Relaxed structures from a DFT study of the reaction H* + H* → H2(g) (recombinative desorption) at neighbouring atoms of two dimers in one row (Si-H and Si-H) on otherwise clean Si0.5Ge0.5(001)-2×1

They can include metastable forms and reference structures, such as a clean host or a free molecule. Learned potentials proposed many of the starting structures, and made any amorphous part.

A slab (Ge56H34Si56), relaxed in r2SCAN+rVV10 with the first 64 atoms held:
146
Lattice="15.6879 0 0 0 15.6879 0 0 0 22.5" pbc="T T F"
H 1.961 0.828 6.033
H 5.883 0.79 6
H 9.805 0.828 6.033
H 13.727 0.79 6
H 1.961 3.094 6.033
H 5.883 3.132 6
H 9.805 3.094 6.033
H 13.727 3.132 6
H 1.961 4.75 6.033
H 5.883 4.75 6.033
H 9.805 4.712 6
H 13.727 4.712 6
H 1.961 7.016 6.033
H 5.883 7.016 6.033
H 9.805 7.054 6
H 13.727 7.054 6
H 1.961 8.634 6
H 5.883 8.634 6
H 9.805 8.634 6
H 13.727 8.672 6.033
H 13.727 10.938 6.033
H 1.961 10.976 6
H 5.883 10.976 6
H 9.805 10.976 6
H 1.961 12.594 6.033
H 5.883 12.594 6.033
H 9.805 12.556 6
H 13.727 12.594 6.033
H 1.961 14.86 6.033
H 5.883 14.86 6.033
H 9.805 14.898 6
H 13.727 14.86 6.033
Si 1.961 1.961 7
Ge 5.883 1.961 7
Si 9.805 1.961 7
Ge 13.727 1.961 7
Si 1.961 5.883 7
Si 5.883 5.883 7
Ge 9.805 5.883 7
Ge 13.727 5.883 7
Ge 1.961 9.805 7
Ge 5.883 9.805 7
Ge 9.805 9.805 7
Si 13.727 9.805 7
Si 1.961 13.727 7
Si 5.883 13.727 7
Ge 9.805 13.727 7
Si 13.727 13.727 7
Si 0 1.961 8.387
Ge 3.922 1.961 8.387
Si 7.844 1.961 8.387
Ge 11.766 1.961 8.387
Ge 0 5.883 8.387
Si 3.922 5.883 8.387
Ge 7.844 5.883 8.387
Ge 11.766 5.883 8.387
Ge 0 9.805 8.387
Si 3.922 9.805 8.387
Si 7.844 9.805 8.387
Si 11.766 9.805 8.387
Ge 0 13.727 8.387
Ge 3.922 13.727 8.387
Si 7.844 13.727 8.387
Si 11.766 13.727 8.387
Si 7.824 0 9.733
Si 3.971 3.943 9.723
Si 7.858 11.76 9.723
Si 11.793 11.764 9.723
Si 15.626 0.028 9.758
Ge 7.831 3.901 9.783
Si 11.845 3.926 9.772
Ge 15.651 3.888 9.781
Ge 3.905 7.846 9.761
Si 15.658 7.842 9.764
Ge 7.812 7.871 9.789
Ge 11.775 7.875 9.786
Ge 3.962 11.739 9.775
Si -0.001 11.769 9.76
Ge 3.909 15.686 9.819
Ge 11.78 15.66 9.808
Si 1.956 11.746 11.036
Si 9.827 11.779 11.013
Si 1.878 0.026 11.065
Ge 2.023 3.882 11.057
Ge 9.873 3.895 11.092
Si 1.903 7.878 11.056
Si 9.791 7.925 11.089
Si 9.75 15.664 11.073
Ge 5.856 3.909 11.238
Si 13.727 3.881 11.229
Ge 13.748 7.868 11.246
Ge 5.95 11.764 11.227
Ge 13.747 11.786 11.195
Ge 5.905 15.664 11.247
Si 13.737 15.682 11.234
Ge 5.847 7.866 11.273
Si 1.959 1.931 12.421
Si 9.793 1.914 12.414
Ge 1.954 5.902 12.41
Ge 9.814 5.955 12.429
Si 1.942 9.824 12.366
Si 9.776 9.858 12.382
Ge 1.943 13.721 12.389
Si 9.764 13.704 12.361
Si 13.714 1.944 12.607
Si 13.766 9.836 12.641
Si 13.747 13.748 12.632
Ge 5.827 1.946 12.717
Ge 13.788 5.839 12.67
Ge 5.835 5.875 12.706
Ge 5.87 9.826 12.743
Ge 5.932 13.705 12.744
Ge 0.05 1.893 13.936
Ge 11.684 2.026 13.939
Si 0.106 9.746 13.882
Si 3.738 9.905 13.927
Si 7.991 9.886 13.927
Ge 11.696 9.959 13.887
Ge 11.671 13.538 13.877
Ge 7.94 1.778 13.995
Si 3.753 2.026 13.967
Ge 11.738 5.675 14.029
Ge 7.907 5.931 14.02
Si 0.117 6.003 13.992
Si 3.82 13.561 13.957
Si 8.041 13.722 13.954
Si 0.048 13.825 13.951
Ge 3.801 5.762 14.094
Si 0.96 3.949 14.719
Si 2.867 7.865 14.682
Si 0.945 11.796 14.652
Ge 10.749 15.609 14.719
Ge 8.9 3.856 14.84
Ge 10.992 7.835 14.772
Ge 2.936 15.618 14.754
Si 8.58 7.942 15.125
Si 8.648 11.784 15.16
Si 0.628 7.909 15.335
Si 8.466 15.563 15.419
Si 11.211 3.835 15.5
Ge 3.234 11.737 15.506
Ge 0.539 15.663 15.545
Ge 3.237 3.824 15.596
Ge 11.142 11.755 15.57
H 7.955 11.77 16.485
H 8.242 7.967 16.577

A slab (Ge56H34Si56), relaxed in r2SCAN+rVV10 with the first 64 atoms held:
146
Lattice="15.6879 0 0 0 15.6879 0 0 0 25" pbc="T T F"
H 1.961 0.828 6.032
H 5.883 0.79 6
H 9.805 0.828 6.032
H 13.727 0.79 6
H 1.961 3.094 6.032
H 5.883 3.132 6
H 9.805 3.094 6.032
H 13.727 3.132 6
H 1.961 4.75 6.032
H 5.883 4.75 6.032
H 9.805 4.712 6
H 13.727 4.712 6
H 1.961 7.016 6.032
H 5.883 7.016 6.032
H 9.805 7.054 6
H 13.727 7.054 6
H 1.961 8.634 6
H 5.883 8.634 6
H 9.805 8.634 6
H 13.727 8.672 6.032
H 13.727 10.938 6.032
H 1.961 10.976 6
H 5.883 10.976 6
H 9.805 10.976 6
H 1.961 12.594 6.032
H 5.883 12.594 6.032
H 9.805 12.556 6
H 13.727 12.594 6.032
H 1.961 14.86 6.032
H 5.883 14.86 6.032
H 9.805 14.898 6
H 13.727 14.86 6.032
Si 1.961 1.961 7
Ge 5.883 1.961 7
Si 9.805 1.961 7
Ge 13.727 1.961 7
Si 1.961 5.883 7
Si 5.883 5.883 7
Ge 9.805 5.883 7
Ge 13.727 5.883 7
Ge 1.961 9.805 7
Ge 5.883 9.805 7
Ge 9.805 9.805 7
Si 13.727 9.805 7
Si 1.961 13.727 7
Si 5.883 13.727 7
Ge 9.805 13.727 7
Si 13.727 13.727 7
Si 0 1.961 8.387
Ge 3.922 1.961 8.387
Si 7.844 1.961 8.387
Ge 11.766 1.961 8.387
Ge 0 5.883 8.387
Si 3.922 5.883 8.387
Ge 7.844 5.883 8.387
Ge 11.766 5.883 8.387
Ge 0 9.805 8.387
Si 3.922 9.805 8.387
Si 7.844 9.805 8.387
Si 11.766 9.805 8.387
Ge 0 13.727 8.387
Ge 3.922 13.727 8.387
Si 7.844 13.727 8.387
Si 11.766 13.727 8.387
Si 7.824 0 9.734
Si 3.972 3.943 9.723
Si 7.859 11.761 9.724
Si 11.792 11.764 9.722
Si 15.626 0.029 9.757
Ge 7.83 3.901 9.783
Si 11.844 3.926 9.772
Ge 15.652 3.889 9.781
Ge 3.905 7.846 9.762
Si 15.658 7.842 9.764
Ge 7.812 7.872 9.789
Ge 11.774 7.875 9.786
Ge 3.964 11.739 9.776
Si -0.001 11.768 9.759
Ge 3.91 15.685 9.82
Ge 11.779 15.659 9.806
Si 1.957 11.744 11.036
Si 9.826 11.78 11.016
Si 1.878 0.025 11.063
Ge 2.024 3.881 11.057
Ge 9.872 3.893 11.09
Si 1.903 7.877 11.056
Si 9.791 7.925 11.089
Si 9.751 15.663 11.075
Ge 5.856 3.907 11.241
Si 13.727 3.884 11.226
Ge 13.748 7.868 11.245
Ge 5.951 11.766 11.23
Ge 13.747 11.785 11.193
Ge 5.906 15.663 11.249
Si 13.736 15.683 11.231
Ge 5.847 7.867 11.274
Si 1.96 1.928 12.42
Si 9.796 1.913 12.415
Ge 1.954 5.901 12.411
Ge 9.815 5.953 12.426
Si 1.943 9.823 12.365
Si 9.776 9.857 12.385
Ge 1.941 13.72 12.388
Si 9.767 13.705 12.364
Si 13.715 1.948 12.601
Si 13.767 9.837 12.64
Si 13.746 13.748 12.627
Ge 5.829 1.944 12.723
Ge 13.787 5.841 12.669
Ge 5.837 5.874 12.706
Ge 5.871 9.827 12.744
Ge 5.933 13.708 12.751
Ge 0.048 1.895 13.931
Ge 11.688 2.036 13.936
Si 0.107 9.747 13.88
Si 3.739 9.904 13.926
Si 7.991 9.889 13.93
Ge 11.699 9.965 13.889
Ge 11.676 13.542 13.877
Si 0.044 13.823 13.946
Ge 7.945 1.777 13.997
Si 3.752 2.02 13.969
Ge 11.736 5.684 14.025
Ge 7.909 5.933 14.018
Si 0.116 6.003 13.993
Si 3.815 13.562 13.959
Si 8.046 13.726 13.96
Ge 3.803 5.76 14.094
Si 0.96 3.949 14.717
Si 2.869 7.863 14.681
Si 0.944 11.797 14.651
Ge 10.769 15.618 14.723
Ge 8.904 3.859 14.838
Ge 10.992 7.844 14.774
Ge 2.919 15.616 14.759
Si 8.58 7.945 15.127
Si 8.651 11.786 15.163
Si 0.631 7.909 15.332
Si 8.485 15.568 15.422
Si 11.214 3.843 15.499
Ge 3.232 11.736 15.504
Ge 0.514 15.662 15.541
Ge 3.235 3.822 15.595
Ge 11.146 11.76 15.572
H 7.957 11.768 16.489
H 8.24 7.965 16.578

A slab (Ge56H36Si56), relaxed in r2SCAN+rVV10 with the first 64 atoms held:
148
Lattice="15.6879 0 0 0 15.6879 0 0 0 25" pbc="T T F"
H 1.961 0.828 6.032
H 5.883 0.79 6
H 9.805 0.828 6.032
H 13.727 0.79 6
H 1.961 3.094 6.032
H 5.883 3.132 6
H 9.805 3.094 6.032
H 13.727 3.132 6
H 1.961 4.75 6.032
H 5.883 4.75 6.032
H 9.805 4.712 6
H 13.727 4.712 6
H 1.961 7.016 6.032
H 5.883 7.016 6.032
H 9.805 7.054 6
H 13.727 7.054 6
H 1.961 8.634 6
H 5.883 8.634 6
H 9.805 8.634 6
H 13.727 8.672 6.032
H 13.727 10.938 6.032
H 1.961 10.976 6
H 5.883 10.976 6
H 9.805 10.976 6
H 1.961 12.594 6.032
H 5.883 12.594 6.032
H 9.805 12.556 6
H 13.727 12.594 6.032
H 1.961 14.86 6.032
H 5.883 14.86 6.032
H 9.805 14.898 6
H 13.727 14.86 6.032
Si 1.961 1.961 7
Ge 5.883 1.961 7
Si 9.805 1.961 7
Ge 13.727 1.961 7
Si 1.961 5.883 7
Si 5.883 5.883 7
Ge 9.805 5.883 7
Ge 13.727 5.883 7
Ge 1.961 9.805 7
Ge 5.883 9.805 7
Ge 9.805 9.805 7
Si 13.727 9.805 7
Si 1.961 13.727 7
Si 5.883 13.727 7
Ge 9.805 13.727 7
Si 13.727 13.727 7
Si 0 1.961 8.387
Ge 3.922 1.961 8.387
Si 7.844 1.961 8.387
Ge 11.766 1.961 8.387
Ge 0 5.883 8.387
Si 3.922 5.883 8.387
Ge 7.844 5.883 8.387
Ge 11.766 5.883 8.387
Ge 0 9.805 8.387
Si 3.922 9.805 8.387
Si 7.844 9.805 8.387
Si 11.766 9.805 8.387
Ge 0 13.727 8.387
Ge 3.922 13.727 8.387
Si 7.844 13.727 8.387
Si 11.766 13.727 8.387
Si 7.824 0.001 9.731
Si 3.972 3.945 9.728
Si 7.854 11.761 9.716
Si 11.788 11.764 9.721
Ge 3.912 -0.001 9.819
Si 15.632 0.031 9.754
Ge 7.831 3.893 9.779
Si 11.837 3.923 9.774
Ge 15.642 3.891 9.789
Ge 3.907 7.846 9.764
Si 15.659 7.843 9.765
Ge 7.818 7.873 9.789
Ge 11.776 7.875 9.786
Ge 3.96 11.738 9.776
Si 15.683 11.768 9.763
Ge 11.782 15.659 9.803
Si 1.954 11.745 11.038
Si 9.816 11.756 11.005
Si 1.882 0.03 11.064
Ge 2.021 3.887 11.058
Ge 9.863 3.884 11.089
Si 1.903 7.876 11.059
Si 9.793 7.891 11.092
Si 9.752 15.663 11.069
Si 13.743 0.012 11.225
Ge 5.863 3.917 11.243
Si 13.715 3.905 11.243
Ge 13.751 7.862 11.248
Ge 5.952 11.761 11.227
Ge 13.738 11.778 11.199
Ge 5.908 15.674 11.248
Ge 5.854 7.862 11.272
Si 9.754 13.692 12.332
Si 1.962 1.933 12.42
Si 9.793 1.902 12.42
Ge 1.954 5.903 12.42
Ge 9.854 5.913 12.417
Si 1.947 9.823 12.368
Si 9.799 9.84 12.368
Ge 1.945 13.723 12.385
Si 13.718 1.959 12.608
Si 13.779 13.759 12.607
Ge 5.835 1.954 12.725
Ge 5.865 5.881 12.72
Ge 13.752 5.857 12.707
Ge 5.881 9.822 12.741
Si 13.77 9.83 12.65
Ge 5.923 13.711 12.735
Ge 11.682 13.699 13.808
Ge 0.055 1.906 13.934
Si 0.113 9.745 13.889
Si 8.015 9.841 13.916
Ge 11.681 9.811 13.868
Si 3.747 9.904 13.926
Si 8.037 13.762 13.942
Ge 7.952 1.804 14.007
Si 3.755 2.031 13.969
Ge 11.695 2.101 13.953
Ge 11.672 5.81 14.036
Si 0.107 6.014 13.998
Ge 7.958 5.957 14.01
Si 3.817 13.568 13.958
Si 0.058 13.832 13.955
Ge 3.816 5.763 14.094
Ge 10.727 0.028 14.749
Si 0.959 3.965 14.722
Si 2.878 7.863 14.686
Si 0.95 11.798 14.652
Ge 8.933 3.884 14.845
Ge 2.93 15.627 14.757
Si 8.579 11.791 15.12
Si 8.625 7.943 15.182
Ge 11.064 7.867 15.206
Ge 11.02 11.774 15.152
Si 0.642 7.911 15.343
Si 8.445 15.583 15.441
Si 11.234 3.92 15.493
Ge 3.24 11.739 15.502
Ge 0.53 15.675 15.546
Ge 3.236 3.83 15.597
H 8.06 11.773 16.519
H 8.057 7.97 16.561
H 11.594 7.973 16.643
H 11.62 11.829 16.565

A slab (Ge56H34Si56), relaxed in r2SCAN+rVV10 with the first 64 atoms held:
146
Lattice="15.6879 0 0 0 15.6879 0 0 0 25" pbc="T T F"
H 1.961 0.828 6.032
H 5.883 0.79 6
H 9.805 0.828 6.032
H 13.727 0.79 6
H 1.961 3.094 6.032
H 5.883 3.132 6
H 9.805 3.094 6.032
H 13.727 3.132 6
H 1.961 4.75 6.032
H 5.883 4.75 6.032
H 9.805 4.712 6
H 13.727 4.712 6
H 1.961 7.016 6.032
H 5.883 7.016 6.032
H 9.805 7.054 6
H 13.727 7.054 6
H 1.961 8.634 6
H 5.883 8.634 6
H 9.805 8.634 6
H 13.727 8.672 6.032
H 13.727 10.938 6.032
H 1.961 10.976 6
H 5.883 10.976 6
H 9.805 10.976 6
H 1.961 12.594 6.032
H 5.883 12.594 6.032
H 9.805 12.556 6
H 13.727 12.594 6.032
H 1.961 14.86 6.032
H 5.883 14.86 6.032
H 9.805 14.898 6
H 13.727 14.86 6.032
Si 1.961 1.961 7
Ge 5.883 1.961 7
Si 9.805 1.961 7
Ge 13.727 1.961 7
Si 1.961 5.883 7
Si 5.883 5.883 7
Ge 9.805 5.883 7
Ge 13.727 5.883 7
Ge 1.961 9.805 7
Ge 5.883 9.805 7
Ge 9.805 9.805 7
Si 13.727 9.805 7
Si 1.961 13.727 7
Si 5.883 13.727 7
Ge 9.805 13.727 7
Si 13.727 13.727 7
Si 0 1.961 8.387
Ge 3.922 1.961 8.387
Si 7.844 1.961 8.387
Ge 11.766 1.961 8.387
Ge 0 5.883 8.387
Si 3.922 5.883 8.387
Ge 7.844 5.883 8.387
Ge 11.766 5.883 8.387
Ge 0 9.805 8.387
Si 3.922 9.805 8.387
Si 7.844 9.805 8.387
Si 11.766 9.805 8.387
Ge 0 13.727 8.387
Ge 3.922 13.727 8.387
Si 7.844 13.727 8.387
Si 11.766 13.727 8.387
Si 7.822 0 9.729
Si 3.972 3.944 9.726
Si 7.857 11.761 9.72
Si 11.787 11.764 9.724
Ge 3.911 -0.001 9.817
Si 15.632 0.031 9.752
Ge 7.829 3.894 9.778
Si 11.836 3.924 9.775
Ge 15.644 3.89 9.787
Ge 3.908 7.845 9.763
Si 15.66 7.842 9.764
Ge 7.823 7.874 9.795
Ge 11.775 7.877 9.789
Ge 3.962 11.738 9.775
Si 15.684 11.767 9.761
Ge 11.781 15.659 9.803
Si 1.955 11.743 11.036
Si 9.819 11.761 11.017
Si 1.882 0.028 11.063
Ge 2.022 3.885 11.057
Ge 9.861 3.889 11.089
Si 1.905 7.874 11.057
Si 9.801 7.904 11.108
Si 9.751 15.665 11.065
Si 13.744 0.011 11.221
Ge 5.861 3.914 11.24
Si 13.717 3.9 11.238
Ge 13.753 7.86 11.246
Ge 5.951 11.761 11.228
Ge 13.741 11.778 11.197
Ge 5.906 15.674 11.245
Ge 5.853 7.86 11.273
Si 9.746 13.698 12.339
Si 1.963 1.931 12.419
Si 9.79 1.905 12.412
Ge 1.956 5.901 12.418
Ge 9.843 5.924 12.427
Si 1.948 9.822 12.365
Si 9.784 9.853 12.398
Ge 1.945 13.721 12.383
Si 13.718 1.955 12.603
Si 13.778 9.829 12.645
Si 13.783 13.758 12.602
Ge 5.834 1.952 12.722
Ge 5.863 5.876 12.717
Ge 13.759 5.852 12.699
Ge 5.873 9.82 12.741
Ge 5.92 13.713 12.734
Ge 11.692 13.681 13.807
Ge 0.054 1.905 13.931
Ge 11.692 2.082 13.939
Si 0.116 9.743 13.886
Si 7.991 9.843 13.934
Ge 11.707 9.795 13.884
Si 3.743 9.902 13.925
Si 8.028 13.765 13.943
Ge 7.951 1.799 14.001
Si 3.757 2.031 13.967
Ge 11.688 5.782 14.032
Si 0.109 6.012 13.994
Ge 7.945 5.957 14.021
Si 3.815 13.568 13.955
Si 0.058 13.832 13.953
Ge 3.817 5.764 14.092
Si 0.95 11.798 14.648
Ge 10.734 0.007 14.741
Si 0.963 3.962 14.716
Si 2.877 7.861 14.685
Ge 8.929 3.88 14.835
Ge 2.929 15.627 14.755
Si 8.562 11.795 15.119
Ge 11.071 7.845 15.195
Si 8.622 7.943 15.181
Ge 11.025 11.766 15.169
Si 0.639 7.909 15.341
Si 8.449 15.583 15.44
Si 11.231 3.896 15.48
Ge 3.238 11.739 15.5
Ge 0.529 15.675 15.544
Ge 3.239 3.83 15.594
H 8.044 11.789 16.518
H 8.071 7.962 16.566
